Relaxed point defects in Cu2HgSiTe2S2 (C2)

Each is one defect in a periodic cell, named by the atoms that it adds and removes. Nearby atoms may have rearranged, and its site needn't be the most stable one. Unless it was free, the lattice is the bulk crystal's, which may come from another functional.

One S vacancy (Cu12Hg6S11Si6Te12, charge +2), relaxed in r2SCAN:
47
Lattice="3.6 -8.7241 5.2199 3.6 8.7241 5.2199 -5.1102 0 10.4183" pbc="T T T"
Cu 1.311 -2.958 3.649
Cu 1.688 3.451 4.191
Te -0.439 -1.186 4.405
Hg 3.567 0.01 5.215
Hg 3.659 5.808 5.397
Te 1.404 -4.137 5.977
Te 1.49 1.69 5.952
Cu -0.285 -0.078 6.75
S 4.122 -1.576 7.272
S -2.014 1.329 7.334
S 4.138 4.225 7.369
Si 2.317 -2.618 7.813
Si 2.313 3.159 7.851
S 0.508 -1.549 8.31
S 0.553 4.3 8.357
Cu -1.223 -2.969 8.839
Cu 4.822 -0.069 8.818
Cu -1.224 2.905 8.782
Te 3.062 -4.178 9.672
Te -3.007 -1.291 9.669
Te 3.086 1.622 9.691
Hg 0.916 0.028 10.43
Hg 0.996 -5.885 10.52
Hg 1.07 5.772 10.521
Te 5.016 -1.3 11.088
Te -1.044 -4.141 11.169
Te -1.12 1.794 11.168
Cu -2.112 -0.363 11.816
Cu 3.282 -3.042 11.976
Cu 3.288 2.787 11.954
S 1.597 -1.526 12.493
S 1.623 4.229 12.544
Si -0.219 -8.477 13.046
Si -0.155 -2.662 13.029
Si 5.526 0.051 13.085
Si -0.203 3.207 13.07
S -1.876 4.483 13.506
S -1.968 -1.625 13.604
S 3.967 1.37 13.575
Cu 2.204 -0.004 14.082
Te 0.654 -4.126 14.896
Te 0.539 1.722 14.969
Hg -1.694 -5.496 15.136
Te 2.612 -1.206 16.336
Cu 0.809 -2.876 17.139
Cu 0.836 2.878 17.302
S 1.531 1.265 18.769

One S vacancy (Cu12Hg6S11Si6Te12, charge -2), loosely relaxed in r2SCAN:
47
Lattice="3.6 -8.7241 5.2199 3.6 8.7241 5.2199 -5.1102 0 10.4183" pbc="T T T"
Hg 0.833 2.098 1.743
Cu 1.295 -2.998 3.759
Cu 1.562 3.372 3.934
Te -0.488 -1.2 4.36
Hg 3.511 -0.058 5.208
Hg 3.603 5.958 5.383
Te 1.763 -4.329 5.925
Te 1.457 1.73 5.882
Cu -0.335 -0.046 6.666
S -2.083 1.372 7.245
S 4.089 -1.569 7.292
S 4.104 4.283 7.329
Si 2.276 -8.286 7.673
Si 2.272 -2.692 7.709
Si 2.282 3.204 7.798
S 0.504 -1.538 8.225
S 0.475 4.281 8.309
Cu -1.252 -2.905 8.824
Cu 4.917 -0.025 8.798
Cu -1.387 2.981 8.775
Te -3.018 -1.171 9.627
Te 3.166 1.725 9.634
Te 3.012 -4.123 9.696
Hg 0.916 -5.934 10.252
Hg 1.073 0 10.321
Hg 1.097 5.847 10.434
Te -1.062 -4.125 11.108
Te 4.971 -1.238 11.109
Te -0.955 1.776 11.081
Cu -2.348 -0.142 11.842
Cu 3.251 -2.948 11.994
Cu 3.409 2.923 11.952
S 1.492 -1.539 12.472
S 1.635 4.272 12.514
Si -0.323 -8.401 12.966
Si -0.228 -2.696 13.048
Si -0.188 3.242 13.024
S -2.055 -1.584 13.509
S 3.899 1.275 13.484
S -1.839 4.523 13.517
Cu 2.165 -0.07 14.072
Te 0.305 -4.274 14.876
Te 0.484 1.707 14.918
Te 2.506 -1.252 16.325
Cu 0.716 -2.973 17.059
Cu 0.79 2.894 17.225
S 1.565 1.401 18.782

One S vacancy (Cu12Hg6S11Si6Te12, charge -1, atomic moments summing to 0.6 μB), loosely relaxed in r2SCAN:
47
Lattice="3.6 -8.7241 5.2199 3.6 8.7241 5.2199 -5.1102 0 10.4183" pbc="T T T"
Hg 0.689 1.9 1.844
Cu 1.304 -2.997 3.707
Cu 1.561 3.363 3.935
Te -0.448 -1.196 4.369
Hg 3.551 -0.037 5.204
Hg 3.611 5.897 5.352
Te 1.765 -4.29 5.896
Te 1.469 1.729 5.888
Cu -0.326 -0.029 6.682
S 4.098 -1.55 7.288
S -2.077 1.368 7.26
S 4.1 4.263 7.325
Si 2.22 -8.41 7.716
Si 2.274 -2.667 7.698
Si 2.275 3.197 7.806
S 0.501 -1.527 8.234
S 0.471 4.289 8.309
Cu -1.254 -2.905 8.808
Cu 4.913 -0.001 8.792
Cu -1.388 2.994 8.769
Te -3.039 -1.192 9.621
Te 3.022 -4.113 9.675
Te 3.129 1.707 9.656
Hg 0.934 -5.903 10.337
Hg 1.049 -0.027 10.365
Hg 1.071 5.845 10.418
Te -1.066 -4.108 11.107
Te 4.998 -1.239 11.091
Te -0.995 1.786 11.077
Cu -2.373 -0.15 11.834
Cu 3.431 2.946 11.935
Cu 3.265 -2.951 11.983
S 1.518 -1.54 12.509
S 1.633 4.28 12.486
Si -0.33 -8.39 12.979
Si -0.192 3.247 13.006
Si -0.227 -2.7 13.057
S -2.042 -1.576 13.512
S 3.97 1.327 13.487
S -1.882 4.504 13.46
Cu 2.217 -0.021 14.069
Te 0.302 -4.274 14.875
Te 0.51 1.73 14.904
Te 2.532 -1.221 16.318
Cu 0.73 -2.925 17.016
Cu 0.798 2.899 17.227
S 1.563 1.419 18.792

One Te vacancy (Cu12Hg6S12Si6Te11, charge +2), loosely relaxed in r2SCAN:
47
Lattice="3.6 -8.7241 5.2199 3.6 8.7241 5.2199 -5.1102 0 10.4183" pbc="T T T"
S 0.46 1.35 2.016
Cu 1.603 2.534 3.527
Cu 1.313 -2.998 3.605
Te -0.445 -1.257 4.446
Hg 3.592 5.802 5.225
Te 1.391 1.749 5.931
Te 1.466 -4.169 5.955
Cu -0.19 -0.157 6.781
S 4.122 -1.544 7.33
S 4.177 4.248 7.266
Si 2.167 -2.267 7.352
S -1.973 1.247 7.392
Si 2.308 -8.507 7.79
Si 2.358 3.212 7.784
S 0.542 -1.531 8.449
S 0.539 4.231 8.37
Cu -1.287 -2.905 8.816
Cu 4.908 0.004 8.805
Cu -1.225 2.825 8.874
Te 3.208 1.732 9.663
Te -3.009 -1.238 9.762
Hg 1.009 5.863 10.434
Hg 1.125 0.156 10.543
Hg 0.811 -6.18 10.572
Te -0.912 -4.104 11.092
Te 5.048 -1.258 11.104
Te -1.076 1.677 11.191
Cu 3.218 2.858 12.001
Cu -2.825 -0.009 12.063
Cu 3.467 -2.694 12.5
S 1.58 -1.508 12.53
S 1.526 4.306 12.515
Si -0.26 3.203 13.043
Si -0.232 -8.517 13.089
Si -0.193 -2.632 13.054
S -2.031 -1.596 13.542
S 4.137 1.38 13.509
S -2.095 4.256 13.555
Cu 2.364 -0.003 14.075
Te 0.639 -4.141 14.896
Te 0.589 1.703 14.91
Hg -1.606 0.161 15.467
Hg -1.466 -5.781 15.563
Te 2.51 -1.213 16.399
Cu 0.763 -2.97 17.197
Cu 0.901 2.907 17.181
S 1.6 1.367 18.755

One Te vacancy (Cu12Hg6S12Si6Te11, charge -2), loosely relaxed in r2SCAN:
47
Lattice="3.6 -8.7241 5.2199 3.6 8.7241 5.2199 -5.1102 0 10.4183" pbc="T T T"
S 0.421 1.376 2.049
Cu 1.241 -2.931 3.59
Cu 1.339 2.712 3.649
Te -0.521 -1.208 4.423
Hg 3.475 -5.789 5.125
Hg 3.559 5.777 5.234
Hg 3.58 -0.084 5.33
Te 1.4 -4.129 5.892
Te 1.433 1.658 5.941
Cu -0.433 -0.01 6.748
S 4.038 -1.652 7.348
S -2.141 1.403 7.27
S 4.142 4.22 7.284
Si 2.189 -8.422 7.807
Si 2.312 3.167 7.803
Si 2.249 -2.824 7.978
S 0.402 -1.576 8.21
S 0.526 4.235 8.438
Cu 4.834 -0.087 8.833
Cu -1.341 2.868 8.838
Cu -1.249 -3.021 8.975
Te -3.057 -1.295 9.705
Te 3.075 1.641 9.673
Hg 3.05 -4.33 10.145
Hg 0.939 -0.118 10.274
Hg 1.079 5.771 10.548
Te -0.675 -4.31 11.117
Te -1.087 1.661 11.148
Te 5.028 -1.291 11.153
Cu -2.899 -0.014 11.969
Cu 3.316 2.834 11.993
Cu 3.325 -2.859 12.316
S 1.508 -1.518 12.531
S 1.528 4.201 12.613
Si -0.221 -8.461 13.042
Si -0.293 -2.683 12.953
Si -0.286 3.12 13.06
S -2.07 -1.565 13.493
S -2.124 4.207 13.543
S 4.093 1.415 13.602
Cu 2.37 -0.026 14.075
Te 0.531 -4.117 14.907
Te 0.537 1.642 14.936
Te 2.534 -1.262 16.397
Cu 0.721 -2.963 17.223
Cu 0.937 2.938 17.162
S 1.519 1.294 18.739

One Te vacancy (Cu12Hg6S12Si6Te11, charge -1, atomic moments summing to 0.6 μB), relaxed in r2SCAN:
47
Lattice="3.6 -8.7241 5.2199 3.6 8.7241 5.2199 -5.1102 0 10.4183" pbc="T T T"
S 0.407 1.327 2.058
Cu 1.243 -2.944 3.611
Cu 1.319 2.694 3.627
Te -0.524 -1.236 4.457
Hg 3.522 -5.82 5.134
Hg 3.538 -0.034 5.231
Hg 3.577 5.769 5.246
Te 1.43 -4.154 5.932
Te 1.397 1.676 5.947
Cu -0.394 -0.045 6.788
S 4.055 -1.608 7.322
S -2.114 1.371 7.284
S 4.15 4.213 7.301
Si 2.175 -8.464 7.826
Si 2.313 3.167 7.8
Si 2.266 -2.724 7.871
S 0.444 -1.59 8.282
S 0.503 4.225 8.387
Cu 4.833 -0.061 8.837
Cu -1.343 2.861 8.836
Cu -1.252 -3.044 8.973
Te -3.039 -1.305 9.715
Te 3.074 1.657 9.684
Hg 2.991 -4.234 9.953
Hg 0.956 -0.07 10.353
Hg 1.028 5.78 10.524
Te -0.652 -4.326 11.118
Te 5.031 -1.298 11.136
Te -1.102 1.664 11.153
Cu -2.895 -0.028 11.976
Cu 3.309 2.827 12.022
Cu 3.309 -2.86 12.284
S 1.505 -1.518 12.544
S 1.514 4.21 12.588
Si -0.292 -2.698 12.963
Si -0.21 -8.471 13.056
Si -0.296 3.12 13.062
S -2.079 -1.582 13.503
S 4.102 1.401 13.619
S -2.135 4.203 13.562
Cu 2.357 -0.012 14.078
Te 0.535 -4.124 14.918
Te 0.546 1.661 14.949
Te 2.51 -1.248 16.406
Cu 0.736 -2.966 17.233
Cu 0.956 2.937 17.179
S 1.53 1.293 18.751

One Cu vacancy (Cu11Hg6S12Si6Te12, charge -1), loosely relaxed in r2SCAN:
47
Lattice="3.6 -8.7241 5.2199 3.6 8.7241 5.2199 -5.1102 0 10.4183" pbc="T T T"
S 0.472 1.395 2.111
Cu 1.318 -2.945 3.635
Cu 1.294 2.897 3.641
Te -0.454 -1.206 4.453
Hg 3.607 -5.855 5.245
Te 1.498 -4.124 5.941
Te 1.536 1.669 5.925
Cu -0.233 -0.034 6.771
S 4.117 -1.534 7.299
S -2.015 1.354 7.287
S 4.128 4.27 7.308
Si 2.309 -8.396 7.814
Si 2.325 -2.626 7.816
Si 2.341 3.167 7.807
S 0.521 -1.551 8.332
S 0.531 4.234 8.319
Cu -1.322 -2.896 8.851
Cu 4.91 -0.031 8.864
Cu -1.19 2.793 8.914
Te 3.143 -4.115 9.7
Te -2.964 -1.122 9.741
Te 3.139 1.678 9.702
Hg 1.048 -5.839 10.406
Hg 1.067 5.814 10.414
Hg 0.969 0.035 10.45
Te -1.032 -4.142 11.145
Te 5.114 -1.222 11.179
Te -1.147 1.615 11.235
Cu 3.353 -2.942 12.013
Cu 3.342 2.883 12.006
S 1.568 -1.581 12.542
S 1.565 4.275 12.527
Si -0.204 -8.479 13.029
Si -0.246 3.178 12.996
Si -0.216 -2.692 13.069
S -1.999 -1.628 13.488
S 4.066 1.343 13.55
S -2.021 4.293 13.558
Cu 2.282 -0.032 14.081
Te 0.631 -4.195 14.921
Te 0.564 1.711 14.911
Hg -1.534 -0.072 15.49
Hg -1.419 5.896 15.613
Te 2.543 -1.234 16.367
Cu 0.776 -2.943 17.21
Cu 0.803 2.89 17.21
S 1.583 1.345 18.733

One Hg vacancy (Cu12Hg5S12Si6Te12, charge -2), relaxed in r2SCAN:
47
Lattice="3.6 -8.7241 5.2199 3.6 8.7241 5.2199 -5.1102 0 10.4183" pbc="T T T"
S 0.505 1.409 2.071
Cu 1.286 2.904 3.618
Cu 1.39 -2.998 3.717
Te -0.412 -1.272 4.495
Te 1.783 -4.265 5.941
Te 1.512 1.693 5.932
Cu -0.256 -0.028 6.779
S -2.053 1.34 7.297
S 4.122 4.272 7.342
S 4.111 -1.532 7.355
Si 2.408 -8.432 7.846
Si 2.293 -2.671 7.758
Si 2.316 3.175 7.833
S 0.532 -1.537 8.336
S 0.491 4.247 8.323
Cu -1.26 -2.917 8.848
Cu -1.385 2.961 8.84
Cu 4.95 0.008 8.867
Te 3.136 -4.099 9.71
Te -3.033 -1.203 9.659
Te 3.164 1.709 9.721
Hg 1.051 -5.825 10.424
Hg 1.047 0.021 10.423
Hg 1.054 5.791 10.426
Te -1.034 -4.102 11.142
Te -1.07 1.711 11.128
Te 5.129 -1.208 11.189
Cu 3.355 -2.919 12.007
Cu -2.86 0.008 11.987
Cu 3.484 2.945 12.012
S 1.566 -1.534 12.518
S 1.61 4.247 12.53
Si -0.309 -8.429 13
Si -0.216 3.175 13.012
Si -0.195 -2.668 13.092
S -2.014 -1.531 13.496
S -2.022 4.271 13.508
S 4.152 1.334 13.557
Cu 2.348 -0.028 14.079
Te 0.308 -4.263 14.907
Te 0.587 1.7 14.917
Hg -1.504 -0.052 15.633
Hg -1.505 5.8 15.63
Te 2.518 -1.28 16.358
Cu 0.704 -3 17.13
Cu 0.815 2.9 17.235
S 1.59 1.405 18.782

One Hg vacancy (Cu12Hg5S12Si6Te12, charge -1, atomic moments summing to 0.8 μB), loosely relaxed in r2SCAN:
47
Lattice="3.6 -8.7241 5.2199 3.6 8.7241 5.2199 -5.1102 0 10.4183" pbc="T T T"
S 0.514 1.412 2.064
Cu 1.304 2.91 3.607
Cu 1.346 -2.992 3.75
Te -0.434 -1.263 4.519
Te 1.832 -4.286 5.914
Te 1.509 1.711 5.937
Cu -0.261 -0.007 6.791
S 4.147 -1.536 7.337
S -2.077 1.342 7.281
S 4.095 4.286 7.345
Si 2.424 -8.438 7.832
Si 2.329 -2.659 7.768
Si 2.298 3.181 7.845
S 0.542 -1.548 8.307
S 0.458 4.246 8.341
Cu -1.252 -2.915 8.835
Cu 4.951 -0.009 8.877
Cu -1.393 2.918 8.861
Te 3.162 -4.092 9.709
Te -3.025 -1.209 9.653
Te 3.158 1.696 9.717
Hg 1.051 -5.797 10.414
Hg 1.055 0.012 10.422
Hg 1.049 5.805 10.425
Te -1.059 -4.097 11.142
Te -1.057 1.693 11.137
Te 5.121 -1.221 11.198
Cu 3.343 -2.918 12.024
Cu -2.862 -0.002 11.98
Cu 3.493 2.92 11.999
S 1.554 -1.546 12.544
S 1.639 4.249 12.513
Si -0.325 -8.432 13.014
Si -0.196 3.179 13.004
Si -0.224 -2.666 13.084
S -2.044 -1.537 13.508
S -1.999 4.278 13.499
S 4.173 1.328 13.566
Cu 2.352 -0.012 14.07
Te 0.253 -4.296 14.934
Te 0.593 1.713 14.918
Hg -1.503 -0.027 15.63
Hg -1.504 5.809 15.622
Te 2.537 -1.265 16.342
Cu 0.753 -2.999 17.092
Cu 0.793 2.912 17.251
S 1.575 1.406 18.786

One Si vacancy (Cu12Hg6S12Si5Te12, charge -4), loosely relaxed in r2SCAN:
47
Lattice="3.6 -8.7241 5.2199 3.6 8.7241 5.2199 -5.1102 0 10.4183" pbc="T T T"
S 0.717 1.249 2.306
Cu 1.197 -2.862 3.719
Cu 1.383 2.898 3.657
Te -0.497 -1.063 4.318
Hg 3.356 5.958 5.139
Hg 3.473 -0.073 5.222
Hg 3.671 -6.057 5.661
Te 1.541 -4.17 5.927
Te 1.473 1.719 5.986
Cu -0.272 -0.122 6.672
S 4.114 -1.559 7.339
S -2.04 1.364 7.258
S 4.122 4.322 7.319
Si 2.326 -2.688 7.82
Si 2.326 3.243 7.819
S 0.54 -1.559 8.307
S 0.528 4.316 8.331
Cu -1.254 2.905 8.803
Cu -1.26 -2.909 8.901
Cu 4.91 -0.116 8.975
Te 3.105 -4.164 9.72
Te -3.017 -1.205 9.69
Te 3.174 1.73 9.66
Hg 0.978 -6.044 9.962
Hg 1.184 -0.07 10.421
Hg 1.303 5.951 10.505
Te -0.976 -4.196 11.148
Te -0.924 1.679 11.103
Te 5.145 -1.072 11.323
Cu 3.448 -2.872 11.933
Cu -2.691 -0.003 12.005
Cu 3.26 2.898 11.999
S 1.564 -1.603 12.558
S 1.537 4.295 12.576
Si -0.229 -8.427 13.029
Si -0.23 -2.696 13.03
Si -0.231 3.176 13.033
S 3.935 1.24 13.335
S -2.024 -1.603 13.507
S -2.001 4.292 13.495
Cu 2.228 -0.001 14.057
Te 0.511 -4.191 14.917
Te 0.466 1.684 14.965
Te 2.56 -1.208 16.37
Cu 0.804 -2.913 17.165
Cu 0.788 2.902 17.269
S 1.576 1.358 18.806

One Si vacancy (Cu12Hg6S12Si5Te12, charge -3, atomic moments summing to 0.8 μB), loosely relaxed in r2SCAN:
47
Lattice="3.6 -8.7241 5.2199 3.6 8.7241 5.2199 -5.1102 0 10.4183" pbc="T T T"
S 0.69 1.246 2.292
Cu 1.375 2.891 3.648
Cu 1.236 -2.902 3.699
Te -0.451 -1.103 4.344
Hg 3.383 5.989 5.119
Hg 3.484 -0.06 5.209
Hg 3.681 -6.042 5.628
Te 1.517 -4.156 5.943
Te 1.466 1.721 5.982
Cu -0.283 -0.124 6.68
S 4.113 -1.545 7.326
S -2.043 1.368 7.252
S 4.119 4.318 7.307
Si 2.326 -2.657 7.823
Si 2.323 3.237 7.825
S 0.538 -1.546 8.32
S 0.529 4.321 8.342
Cu -1.251 2.908 8.8
Cu -1.249 -2.922 8.886
Cu 4.92 -0.123 8.97
Te 3.119 -4.15 9.706
Te -3.001 -1.21 9.68
Te 3.185 1.723 9.671
Hg 0.97 -6.022 9.995
Hg 1.169 -0.064 10.438
Hg 1.248 5.988 10.508
Te -0.982 -4.199 11.135
Te -0.953 1.681 11.105
Te 5.125 -1.092 11.311
Cu 3.428 -2.891 11.944
Cu -2.719 0 12
Cu 3.271 2.884 12.018
S 1.558 -1.605 12.564
S 1.541 4.295 12.553
Si -0.228 -8.424 13.031
Si -0.227 -2.716 13.028
Si -0.23 3.177 13.028
S 3.97 1.23 13.361
S -2.01 -1.603 13.501
S -2.004 4.288 13.503
Cu 2.253 0.004 14.065
Te 0.515 -4.198 14.929
Te 0.487 1.688 14.959
Te 2.541 -1.21 16.38
Cu 0.788 -2.925 17.175
Cu 0.785 2.904 17.269
S 1.577 1.359 18.809

One interstitial S atom (Cu12Hg6S13Si6Te12, charge -2), loosely relaxed in r2SCAN:
49
Lattice="3.6 -8.7241 5.2199 3.6 8.7241 5.2199 -5.1102 0 10.4183" pbc="T T T"
S 0.588 1.348 2.534
Si -1.163 0.257 2.793
Cu 1.518 -3.067 3.772
Cu 1.368 2.998 3.869
Te -0.398 -1.374 4.562
Te 1.557 1.644 6.05
Te 1.438 -4.183 6.166
Cu -0.268 -0.078 6.802
S 4.146 -1.628 7.33
S 4.046 4.401 7.339
S -2.038 1.297 7.37
Si 2.356 -2.635 7.9
Si 2.342 3.197 7.873
S 0.526 4.261 8.308
S 0.626 -1.483 8.421
Cu -1.029 -3.054 8.736
Cu 4.904 -0.07 8.845
Cu -1.263 2.91 8.8
Te -2.795 -1.442 9.61
Te 3.261 1.712 9.717
Te 3.151 -4.091 9.812
Hg 1.074 0.189 10.511
Hg 1.034 5.734 10.466
Hg 1.126 -5.909 10.561
Te -1.106 1.734 11.146
Te -0.94 -4.094 11.167
Te 5.198 -1.138 11.218
Cu -2.903 -0.049 11.891
Cu 3.432 -2.821 12.037
Cu 3.366 2.66 12.127
S 1.639 -1.408 12.514
S 1.655 4.141 12.519
Si -0.124 -2.529 13.032
Si -0.204 3.151 13.016
Si -0.361 -8.308 13.343
S -1.984 -1.518 13.519
S -1.996 4.271 13.549
S 4.166 1.26 13.709
Cu 2.326 -0.069 14.246
Hg -1.916 -5.352 14.752
Te 0.654 -3.994 14.863
Te 0.581 1.773 14.94
S -0.736 -7.461 15.247
Hg -1.442 -0.02 15.648
Hg -1.459 5.921 15.556
Te 2.695 -1.296 16.466
Cu 0.866 -2.933 17.209
Cu 0.778 3.151 17.346
S 1.222 1.018 17.872

One interstitial S atom (Cu12Hg6S13Si6Te12, charge -1, atomic moments summing to 0.8 μB), loosely relaxed in r2SCAN:
49
Lattice="3.6 -8.7241 5.2199 3.6 8.7241 5.2199 -5.1102 0 10.4183" pbc="T T T"
S 0.577 1.366 2.572
Cu 1.463 -2.951 3.718
Cu 1.392 3.034 3.872
Te -0.445 -1.332 4.571
Te 1.488 -4.189 6.06
Te 1.545 1.676 6.055
Cu -0.227 -0.075 6.817
S 4.148 -1.601 7.294
S -2.007 1.27 7.424
S 4.027 4.415 7.357
Si 2.392 -2.67 7.855
Si 2.317 3.216 7.894
Si 2.404 -8.448 7.997
S 0.492 4.279 8.327
S 0.64 -1.547 8.378
Cu -0.946 -3.162 8.751
Cu 4.852 -0.063 8.821
Cu -1.273 2.906 8.856
Te -2.74 -1.563 9.583
Te 3.206 1.701 9.726
Te 3.155 -4.08 9.813
Hg 1.065 0.095 10.466
Hg 1.021 5.759 10.477
Hg 1.194 -5.958 10.581
Te -0.879 -4.133 11.176
Te 5.182 -1.133 11.211
Te -1.058 1.722 11.156
Cu -3.028 0.004 11.732
Cu 3.418 -2.801 12.058
Cu 3.398 2.722 12.097
S 1.647 4.15 12.494
S 1.639 -1.398 12.565
Si -0.141 -2.519 13.013
Si -0.199 3.16 13.025
Si -0.29 -8.394 13.359
S -2 -1.477 13.459
S -1.985 4.287 13.53
S 4.155 1.305 13.693
Cu 2.333 -0.014 14.272
Hg -1.849 -5.461 14.76
Te 0.596 -4.023 14.873
Te 0.58 1.8 14.959
S -0.71 -7.69 15.335
Hg -1.475 0.014 15.612
Hg -1.481 5.908 15.577
Te 2.65 -1.259 16.5
Cu 0.843 -2.934 17.195
Cu 0.759 3.206 17.279
S 1.271 1.181 18.099

One interstitial Te atom (Cu12Hg6S12Si6Te13, charge -2), loosely relaxed in r2SCAN:
49
Lattice="3.6 -8.7241 5.2199 3.6 8.7241 5.2199 -5.1102 0 10.4183" pbc="T T T"
S 0.405 1.485 1.94
Cu 1.243 -3.122 3.532
Cu 1.246 2.822 3.61
Te -0.396 -1.21 4.222
Hg 3.479 -5.553 5.093
Te 1.508 1.472 5.796
Te 1.314 -4.078 5.942
Cu -0.38 -0.102 6.701
S 4.073 4.181 7.167
S 4.156 -1.616 7.341
S -2.084 1.375 7.343
Si 2.234 3.106 7.574
Si 2.307 -8.409 7.717
S 0.393 4.109 7.683
Si 2.302 -2.624 7.773
S 0.642 -1.395 8.368
Cu 4.855 0.037 8.802
Cu -1.174 -2.648 8.917
Cu -1.229 2.79 8.997
Te 3.078 -4.148 9.609
Te 3.114 1.718 9.598
Te -3.136 -1.192 9.726
Hg 0.995 -5.864 10.403
Hg 1.018 0.153 10.56
Te 0.477 4.196 10.68
Te 5.102 -1.183 11.059
Te -1.023 -4.083 11.195
Te -1.3 1.432 11.293
Hg 1.59 6.487 11.577
Cu 3.263 -2.77 11.789
Cu 3.245 2.847 12.008
Cu -3.106 -0.163 12.151
S 1.534 -1.528 12.558
Si -0.093 3.258 12.899
Si -0.337 -8.367 13.059
Si -0.251 -2.656 13.083
S 4.099 1.297 13.514
S -2.049 4.15 13.52
S -2.124 -1.682 13.558
S 1.947 3.925 13.558
Cu 2.335 -0.045 14.112
Te 0.617 -4.099 14.939
Te 0.465 1.55 14.869
Hg -1.598 5.721 15.488
Hg -1.464 -0.182 15.623
Te 2.482 -1.113 16.46
Cu 0.782 2.827 17.075
Cu 0.845 -2.98 17.271
S 1.511 1.488 18.789

One interstitial Te atom (Cu12Hg6S12Si6Te13, charge -1, atomic moments summing to 0.7 μB), loosely relaxed in r2SCAN:
49
Lattice="3.6 -8.7241 5.2199 3.6 8.7241 5.2199 -5.1102 0 10.4183" pbc="T T T"
S 0.408 1.463 1.968
Cu 1.264 -3.131 3.549
Cu 1.242 2.829 3.614
Te -0.325 -1.185 4.247
Hg 3.507 -5.61 5.125
Hg 3.508 5.729 5.088
Te 1.482 1.524 5.832
Te 1.354 -4.104 5.95
Cu -0.387 -0.089 6.717
S 4.07 4.201 7.179
S 4.147 -1.62 7.335
S -2.096 1.385 7.34
Si 2.261 3.104 7.627
Si 2.298 -8.422 7.74
Si 2.301 -2.633 7.787
S 0.415 4.154 7.85
S 0.621 -1.413 8.355
Cu -1.224 -2.645 8.847
Cu 4.889 0.011 8.786
Cu -1.225 2.79 8.999
Te 3.089 -4.15 9.629
Te 3.15 1.677 9.6
Te -3.149 -1.181 9.713
Hg 0.987 -5.84 10.416
Hg 1.032 0.118 10.532
Te 0.606 4.132 10.678
Te 5.092 -1.193 11.075
Te -1.033 -4.051 11.155
Te -1.298 1.408 11.276
Hg 1.524 6.565 11.453
Cu 3.28 -2.823 11.833
Cu 3.312 2.821 12.023
Cu -3.101 -0.174 12.158
S 1.549 -1.543 12.551
Si -0.189 3.205 12.915
Si -0.353 -8.346 13.06
Si -0.234 -2.664 13.068
S 1.876 3.98 13.404
S -2.074 4.172 13.503
S -2.101 -1.69 13.566
S 4.097 1.289 13.556
Cu 2.309 -0.04 14.104
Te 0.621 -4.112 14.937
Te 0.441 1.555 14.863
Hg -1.502 -0.164 15.644
Te 2.47 -1.1 16.452
Cu 0.781 2.878 17.033
Cu 0.836 -2.962 17.243
S 1.492 1.514 18.752

One interstitial Cu atom (Cu13Hg6S12Si6Te12, charge +1), loosely relaxed in r2SCAN:
49
Lattice="3.6 -8.7241 5.2199 3.6 8.7241 5.2199 -5.1102 0 10.4183" pbc="T T T"
S 0.461 1.321 2.159
Cu 1.309 -2.924 3.646
Cu 1.308 2.897 3.652
Te -0.465 -1.26 4.527
Cu 3.587 -8.082 5.23
Te 1.515 1.658 5.929
Te 1.412 -4.087 5.993
Cu -0.241 -0.039 6.793
S -2.001 1.343 7.306
S 4.13 -1.546 7.361
S 4.137 4.238 7.369
Si 2.335 3.128 7.824
Si 2.271 -8.513 7.904
Si 2.319 -2.621 7.86
S 0.542 4.226 8.325
S 0.511 -1.542 8.355
Cu -1.204 -2.998 8.855
Cu 4.98 -0.034 8.945
Cu -1.229 2.849 8.851
Te 3.142 -4.147 9.708
Te -3.044 -1.287 9.665
Te 3.171 1.663 9.717
Hg 1.049 -5.848 10.427
Hg 1.044 0.008 10.427
Hg 1.052 5.732 10.433
Te -1.078 1.661 11.149
Te -1.044 -4.154 11.158
Te 5.141 -1.294 11.201
Cu -2.895 -0.034 11.923
Cu 3.294 -3 12.017
Cu 3.32 2.834 12.019
S 1.586 -1.535 12.51
S 1.557 4.224 12.545
Si -0.175 -8.509 12.961
Si -0.225 -2.612 12.994
Si -0.241 3.13 13.037
S -2.04 -1.548 13.505
S -2.045 4.237 13.493
S 4.094 1.334 13.565
Cu 2.325 -0.034 14.079
Te 0.7 -4.062 14.87
Te 0.576 1.664 14.934
Hg -1.518 -5.437 15.624
Hg -1.508 -0.056 15.637
Hg -1.504 5.618 15.638
Te 2.566 -1.263 16.338
Cu 0.784 -2.919 17.22
Cu 0.782 2.894 17.21
S 1.629 1.319 18.71

One interstitial Hg atom (Cu12Hg7S12Si6Te12, charge +2), loosely relaxed in r2SCAN:
49
Lattice="3.6 -8.7241 5.2199 3.6 8.7241 5.2199 -5.1102 0 10.4183" pbc="T T T"
S 0.665 1.154 2.318
Cu 1.464 -3.066 3.695
Cu 1.357 2.906 3.816
Te -0.397 -1.371 4.529
Te 1.528 1.643 6.019
Te 1.467 -4.136 6.095
Hg 4.038 -5.174 6.666
Cu -0.243 -0.085 6.766
S 4.157 -1.572 7.328
S -2.018 1.293 7.277
S 4.118 4.279 7.278
Si 2.358 3.17 7.849
Si 2.384 -8.552 7.912
Si 2.326 -2.543 7.919
S 0.544 4.227 8.34
S 0.541 -1.476 8.413
Cu -1.21 -2.917 8.805
Cu -1.157 2.758 8.815
Cu 4.86 -0.102 8.918
Te -2.951 -1.23 9.694
Te 3.237 1.713 9.719
Te 3.152 -4.096 9.788
Hg 1.073 0.155 10.425
Hg 1.1 -5.866 10.457
Hg 1.084 5.722 10.452
Te -0.972 -4.103 11.114
Te 5.132 -1.234 11.224
Te -1.078 1.702 11.188
Cu -2.69 -0.123 12.016
Cu 3.375 -2.908 12.087
Cu 3.359 2.744 12.083
S 1.643 -1.442 12.474
S 1.645 4.212 12.552
Si -0.198 -8.538 13.002
Si -0.123 -2.53 12.971
Si -0.175 3.17 13.053
S -1.947 -1.565 13.594
S 4.211 1.288 13.638
S -1.937 4.274 13.638
Cu 2.424 -0.075 14.136
Hg -1.815 -5.147 14.221
Te 0.739 -4.116 14.791
Te 0.658 1.66 14.894
Hg -1.453 0.04 15.67
Hg -1.467 5.903 15.667
Te 2.586 -1.354 16.38
Cu 0.808 2.899 17.116
Cu 0.748 -3.079 17.201
S 1.519 1.156 18.619
